Relaxed surfaces of Th5Pb3O4 (P4/mmm)

Miller indices refer to the conventional cell with roughly a = 4.0 Å, c = 16.8 Å. A slab's termination, or an adsorbate's site, needn't be the most stable one. Unless it was free, the lattice is the bulk crystal's, which may come from another functional.

A (104) slab (16 O, 12 Pb and 20 Th atoms, net moment 1.8 μB), relaxed in r2SCAN:
48
Lattice="4.0261 0 0 0 23.3434 0 0 0 25.9486" pbc="T T F"
O 2.013 11.104 7.842
O 0 2.129 7.899
Pb 0 6.08 8.22
Th 2.013 8.862 8.417
Pb 2.013 20.462 8.43
Th 2.013 3.148 8.603
Th 0 12.118 8.609
Pb 2.013 14.936 8.596
Th 0 23.238 8.601
Th 0 17.635 9.092
O 0 9.791 9.166
O 2.013 0.864 9.272
O 2.013 8.474 10.658
O 0 22.927 10.862
Th 2.013 6.149 11.28
Pb 0 3.348 11.351
Pb 2.013 12.217 11.391
Th 0 20.557 11.452
Th 0 9.449 11.598
Th 0 14.889 11.692
Pb 2.013 17.758 11.668
Th 2.013 0.555 11.775
O 0 7.088 12.116
O 2.013 21.526 12.343
O 2.013 5.717 13.605
O 0 20.155 13.832
Th 2.013 3.345 14.174
Pb 2.013 9.485 14.281
Th 0 12.354 14.257
Th 0 17.794 14.35
Th 0 6.686 14.496
Pb 0 0.552 14.598
Pb 2.013 15.027 14.558
Th 2.013 21.095 14.668
O 0 4.316 15.086
O 2.013 18.77 15.291
O 2.013 3.036 16.676
O 0 17.453 16.783
Th 0 9.609 16.856
Th 2.013 0.753 17.346
Th 0 4.006 17.347
Th 0 15.125 17.339
Pb 2.013 12.308 17.352
Pb 2.013 6.782 17.519
Th 2.013 18.382 17.531
Pb 0 21.163 17.729
O 0 1.772 18.049
O 2.013 16.139 18.106

A (103) slab (16 O, 12 Pb and 20 Th atoms, net moment 1.9 μB), relaxed in r2SCAN with the first 19 atoms held:
48
Lattice="4.0261 0 0 0 20.7713 0 0 0 28.9759" pbc="T T F"
Th 2.013 5.002 11.999
O 0 19.139 12.206
Pb 0 2.192 12.465
O 0 6.015 12.723
Th 2.013 20.152 12.93
Th 0 16.874 13.061
Pb 2.013 14.151 13.59
O 2.013 17.969 13.844
Th 0 11.407 14.102
O 2.013 4.845 14.361
Pb 2.013 8.662 14.615
Th 0 5.939 15.143
Th 2.013 2.661 15.275
O 0 16.798 15.482
Pb 0 20.622 15.74
O 0 3.674 15.999
Th 2.013 17.811 16.205
Th 0 14.533 16.337
Pb 2.013 11.81 16.865
O 2.013 9.458 7.981
Th 0 10.364 8.69
Th 2.013 7.164 8.852
Pb 0 4.502 9.022
O 0 0.635 9.058
O 0 8.223 9.414
Th 2.013 1.752 9.662
Th 0 19.238 9.888
Pb 2.013 16.524 10.064
O 2.013 20.287 10.536
Th 0 13.847 10.964
O 2.013 7.213 11.112
Pb 2.013 11.065 11.216
Th 0 8.326 11.964
O 2.013 15.637 17.104
Th 0 9.241 17.279
O 2.013 2.437 17.621
Pb 2.013 6.349 17.847
Th 0 3.42 18.417
Th 2.013 0.217 18.578
O 0 14.606 18.763
O 0 1.248 19.131
Pb 0 18.302 19.174
Th 2.013 15.654 19.399
Th 0 12.456 19.725
Th 0 7.467 20.281
Pb 2.013 9.934 20.271
O 2.013 13.598 20.338
Pb 2.013 4.873 20.662

A (112) slab (16 O, 12 Pb and 20 Th atoms, net moment 3.9 μB), relaxed in r2SCAN:
48
Lattice="5.6938 0 0 0 17.8319 0 0 0 26.1677" pbc="T T F"
Th 0 12.723 8.18
Pb 2.847 14.651 8.216
Th 0 5.405 8.834
O 1.313 11.003 8.77
O 4.381 11.003 8.77
Pb 2.847 7.224 8.862
Pb 2.847 17.807 9.253
Th 0 16.086 9.425
O 1.308 3.69 9.477
O 4.386 3.69 9.477
Th 0 9.27 9.556
Th 0 1.976 10.266
Th 2.847 11.49 10.414
Th 2.847 4.291 11.074
Pb 0 13.302 11.242
O 1.4 9.787 11.382
O 4.294 9.787 11.382
Pb 0 6.276 11.828
Th 2.847 15.066 11.802
O 1.413 2.605 12.049
O 4.281 2.605 12.049
Th 2.847 8.141 12.279
Pb 0 17.032 12.431
Th 2.847 0.907 12.968
Th 0 10.562 13.2
Pb 2.847 12.268 13.736
Th 0 3.328 13.888
O 1.434 8.864 14.118
O 4.26 8.864 14.118
Pb 2.847 5.193 14.34
Th 0 14.235 14.365
O 1.447 1.682 14.786
O 4.246 1.682 14.786
Pb 2.847 15.998 14.926
Th 0 7.178 15.094
Th 0 17.81 15.754
Th 2.847 9.493 15.902
Th 2.847 2.199 16.612
O 1.539 7.779 16.691
O 4.155 7.779 16.691
Th 2.847 13.214 16.742
Pb 0 11.494 16.914
Pb 0 4.245 17.306
Th 2.847 6.064 17.334
O 1.534 0.465 17.397
O 4.16 0.465 17.397
Pb 0 14.65 17.952
Th 2.847 16.578 17.988

A (118) slab (28 O, 21 Pb and 35 Th atoms, net moment 4.8 μB), relaxed in r2SCAN:
84
Lattice="5.6938 0 0 0 28.3596 0 0 0 26.4114" pbc="T T F"
Pb 0 27.686 7.675
Th 0 2.587 7.982
O 1.324 4.441 8.145
O 4.37 4.441 8.145
Pb 0 9.691 8.108
Th 0 24.438 8.211
Th 0 13.033 8.274
O 1.32 14.885 8.32
O 4.374 14.885 8.32
Th 0 6.293 8.478
Pb 0 21.137 8.511
Th 0 16.72 8.626
Th 2.847 0.032 9.393
Pb 2.847 25.027 9.494
O 1.455 2.089 9.645
O 4.239 2.089 9.645
Pb 2.847 18.031 9.691
Th 2.847 4.056 9.869
Pb 2.847 7.382 9.899
Th 2.847 10.671 9.857
Th 2.847 21.209 9.95
O 1.447 12.64 9.957
O 4.247 12.64 9.957
Th 2.847 14.644 10.081
Th 0 26.195 11.091
Pb 0 22.733 11.224
O 1.443 28.132 11.337
O 4.251 28.132 11.337
Th 0 1.623 11.545
Th 0 19.052 11.492
Pb 0 5.067 11.584
Th 0 8.511 11.558
Pb 0 15.731 11.69
O 1.426 10.397 11.769
O 4.268 10.397 11.769
Th 0 12.328 11.954
Th 2.847 23.855 12.761
O 1.433 25.771 13.003
O 4.261 25.771 13.003
Pb 2.847 20.339 13.082
Pb 2.847 2.748 13.206
Th 2.847 6.181 13.224
Th 2.847 16.928 13.206
Th 2.847 27.675 13.188
Pb 2.847 13.517 13.33
O 1.433 8.085 13.409
O 4.261 8.085 13.409
Th 2.847 10.002 13.651
Th 0 21.529 14.457
O 1.426 23.459 14.643
O 4.268 23.459 14.643
Pb 0 18.126 14.721
Pb 0 0.429 14.828
Th 0 3.874 14.867
Th 0 14.804 14.92
Th 0 25.345 14.854
O 1.443 5.724 15.074
O 4.251 5.724 15.074
Pb 0 11.123 15.187
Th 0 7.661 15.32
Th 2.847 19.212 16.33
Th 2.847 1.441 16.542
Th 2.847 12.647 16.462
O 1.447 21.216 16.454
O 4.247 21.216 16.454
Pb 2.847 26.474 16.512
Th 2.847 23.186 16.554
Pb 2.847 15.825 16.721
O 1.455 3.407 16.766
O 4.239 3.407 16.766
Pb 2.847 8.829 16.917
Th 2.847 5.465 17.018
Th 0 17.136 17.786
Pb 0 12.72 17.9
Th 0 27.563 17.933
O 1.32 18.971 18.091
O 4.374 18.971 18.091
Th 0 20.824 18.137
Th 0 9.418 18.2
O 1.324 1.055 18.267
O 4.37 1.055 18.267
Pb 0 24.165 18.304
Th 0 2.91 18.429
Pb 0 6.171 18.736
